Relaxed structures: Immm CsS(101) on F-43m InAs(110)

2 cells of CsS(101) on 3 of InAs(110), with [010] along [1-1-2]; the film is strained by +2.8% and +1.7% in the plane and −2.2% along its normal. The learned potential PET-MAD placed the film on the substrate, for up to three pairs of terminations. DFT then relaxed up to 6 Å on each side of the interface, with the rest of the substrate held and the rest of the film rigid, and the same atoms of each slab alone.

The interface (33 As, 20 Cs, 33 In and 20 S atoms), relaxed in r2SCAN+rVV10:
106
Lattice="4.3047 6.0877 0 -8.6093 6.0877 0 0 0 56" pbc="T T F"
As -2.147 1.722 6.571
As -6.452 7.81 6.571
As -2.147 7.81 6.571
In 0.003 0.433 7.304
In -4.302 6.521 7.304
In 0.003 6.521 7.304
In -2.143 3.034 8.883
In -6.447 9.122 8.883
In -2.143 9.122 8.883
As -4.296 4.554 9.005
As 0.009 4.554 9.005
As -4.296 10.642 9.005
As -2.148 1.553 11.098
As -6.453 7.641 11.098
As -2.148 7.641 11.098
In 0.003 0.021 11.157
In -4.301 6.109 11.157
In 0.003 6.109 11.157
In -2.152 3.044 13.275
In 2.152 3.044 13.275
As -4.305 4.566 13.275
As 0 4.566 13.275
In -2.152 9.132 13.275
As -4.305 10.653 13.275
In 0 0 15.427
As -2.152 1.522 15.427
In -4.305 6.088 15.427
In 0 6.088 15.427
As -6.457 7.61 15.427
As -2.152 7.61 15.427
In -2.152 3.044 17.579
In 2.152 3.044 17.579
As -4.305 4.566 17.579
As 0 4.566 17.579
In -2.152 9.132 17.579
As -4.305 10.653 17.579
In 0 0 19.732
As -2.152 1.522 19.732
In -4.305 6.088 19.732
In 0 6.088 19.732
As -6.457 7.61 19.732
As -2.152 7.61 19.732
In -2.152 3.044 21.884
In 2.152 3.044 21.884
As -4.305 4.566 21.884
As 0 4.566 21.884
In -2.152 9.132 21.884
As -4.305 10.653 21.884
In 0 0.031 24.021
In -4.293 6.099 23.998
In -0.027 6.068 24.045
As -6.444 7.636 24.046
As -2.15 7.634 24.039
As 2.124 7.604 24.046
As -4.263 4.502 26.142
In 2.139 3.101 26.19
As -0.068 4.518 26.183
In -2.193 9.189 26.174
As -4.313 10.73 26.196
In -2.13 2.864 26.32
In -4.327 6.608 27.651
In -0.107 6.195 28.202
In 0.135 0.206 28.257
As -2.185 7.808 28.4
As -6.397 7.896 28.469
As 2.128 7.611 28.592
Cs -4.476 3.871 30.209
S -0.879 5.024 30.455
S -3.56 11.115 30.554
Cs 2.023 3.778 31.364
S -6.591 6.238 31.701
S -0.103 6.458 31.795
Cs -3.318 7.59 31.842
Cs -1.171 1.602 31.977
Cs -7.04 5.642 34.894
Cs -0.595 5.67 34.947
S -0.462 2.301 35.382
S -3.838 6.668 35.384
S 2.619 6.668 35.384
S -2.614 8.389 35.382
Cs -3.646 3.265 36.477
Cs -5.799 9.352 36.477
Cs -0.652 1.141 38.633
Cs -2.804 7.229 38.633
S -2.615 3.824 39.725
S -5.991 8.191 39.727
S 0.466 8.191 39.727
S -4.768 9.911 39.725
Cs -5.8 4.787 40.821
Cs 0.657 4.787 40.821
Cs -2.805 2.664 42.977
Cs -4.958 8.752 42.977
S 0.465 3.626 44.072
S -4.769 5.346 44.069
S 1.688 5.346 44.069
S -1.688 9.713 44.072
Cs -7.974 6.33 45.149
Cs -1.517 6.33 45.149
Cs -5.05 4.255 47.351
Cs 1.407 4.255 47.351
S -1.794 5.21 48.403
S -7.031 6.948 48.404
S -0.574 6.948 48.404
S -3.946 11.298 48.403
Cs -1.534 1.766 49.449
Cs -3.686 7.854 49.449

The strained slab of Immm CsS(101) alone (20 Cs and 20 S atoms), relaxed in r2SCAN+rVV10:
40
Lattice="4.3047 6.0877 0 -8.6093 6.0877 0 0 0 33.6" pbc="T T F"
Cs -4.859 4.136 7.203
Cs 1.599 4.139 7.202
S -1.557 5.07 8.123
S -6.79 6.802 8.116
S -0.335 6.803 8.114
S -3.71 11.16 8.121
Cs -1.382 1.683 9.178
Cs -3.535 7.771 9.179
Cs -7.085 5.724 11.398
Cs -0.628 5.726 11.398
S -0.455 2.33 12.446
S -3.831 6.697 12.448
S 2.626 6.697 12.448
S -2.608 8.418 12.446
Cs -3.64 3.294 13.542
Cs -5.792 9.382 13.542
Cs -0.645 1.171 15.698
Cs -2.798 7.258 15.698
S -2.609 3.853 16.79
S -5.984 8.22 16.792
S 0.473 8.22 16.792
S -4.761 9.941 16.79
Cs -5.793 4.817 17.886
Cs 0.664 4.817 17.886
Cs -2.799 2.693 20.042
Cs -4.951 8.781 20.042
S 0.471 3.655 21.136
S -4.762 5.376 21.134
S 1.695 5.376 21.134
S -1.681 9.743 21.136
Cs -7.967 6.36 22.214
Cs -1.51 6.36 22.214
Cs -5.043 4.285 24.415
Cs 1.414 4.285 24.415
S -1.787 5.24 25.467
S -7.024 6.978 25.469
S -0.567 6.978 25.469
S -3.94 11.328 25.467
Cs -1.527 1.796 26.513
Cs -3.68 7.883 26.513
